Relaxed crystal structures

RbCrF3 (P4/mbm), relaxed in r2SCAN+U:
{"group": "P4/mbm", "cell": {"a": 6.153, "c": 4.047}, "sites": [["Rb", "2b", 0, 0, 0.5], ["Cr", "2d", 0, 0.5, 0], ["F", "2c", 0, 0.5, 0.5], ["F", "4g", 0.2265, 0.7265, 0]]}

TlCrF3 (I4/mcm), relaxed in r2SCANh:
{"group": "I4/mcm", "cell": {"a": 6.199, "c": 7.983}, "sites": [["Tl", "4a", 0, 0, 0.25], ["Cr", "4d", 0, 0.5, 0], ["F", "4b", 0, 0.5, 0.25], ["F", "8h", 0.2241, 0.7241, 0]]}

CsCr2F5 (P-62m), relaxed in r2SCAN+U:
{"group": "P-62m", "cell": {"a": 6.371, "c": 3.955}, "sites": [["Cs", "1b", 0, 0, 0.5], ["Cr", "2c", "1/3", "2/3", 0], ["F", "2d", "1/3", "2/3", 0.5], ["F", "3f", 0.3484, 0, 0]]}

RbF (Fm-3m), relaxed in r2SCAN+U:
{"group": "Fm-3m", "cell": {"a": 5.636}, "sites": [["Rb", "4a", 0, 0, 0], ["F", "4b", 0.5, 0.5, 0.5]]}

CrF2 (Im-3m), relaxed in r2SCAN+U:
{"group": "Im-3m", "cell": {"a": 7.752}, "sites": [["Cr", "6b", 0, 0.5, 0.5], ["F", "12d", 0.25, 0, 0.5]]}

TlCrF3 (C2221), relaxed in r2SCAN+U:
{"group": "C222_1", "cell": {"a": 6.165, "b": 10.092, "c": 10.484}, "sites": [["Tl", "4a", -0.0193, 0, 0], ["Tl", "4b", 0, 0.3192, 0.25], ["Cr", "8c", 0.0064, 0.3416, 0.6117], ["F", "4a", 0.4695, 0, 0], ["F", "8c", 0.7448, 0.2476, 0.4782], ["F", "4b", 0, 0.797, 0.25], ["F", "8c", 0.2292, 0.4291, 0.7946]]}

TlCrF3 (P21/c), relaxed in r2SCAN+U:
{"group": "P2_1/c", "cell": {"a": 3.601, "b": 12.385, "c": 7.416, "beta": 95.01}, "sites": [["Tl", "4e", 0.7817, 0.1732, 0.5609], ["Cr", "4e", 0.2386, 0.0487, 0.161], ["F", "4e", 0.2593, 0.1894, 0.2766], ["F", "4e", 0.6814, 0.9995, 0.3115], ["F", "4e", 0.8176, 0.0916, 0.9752]]}
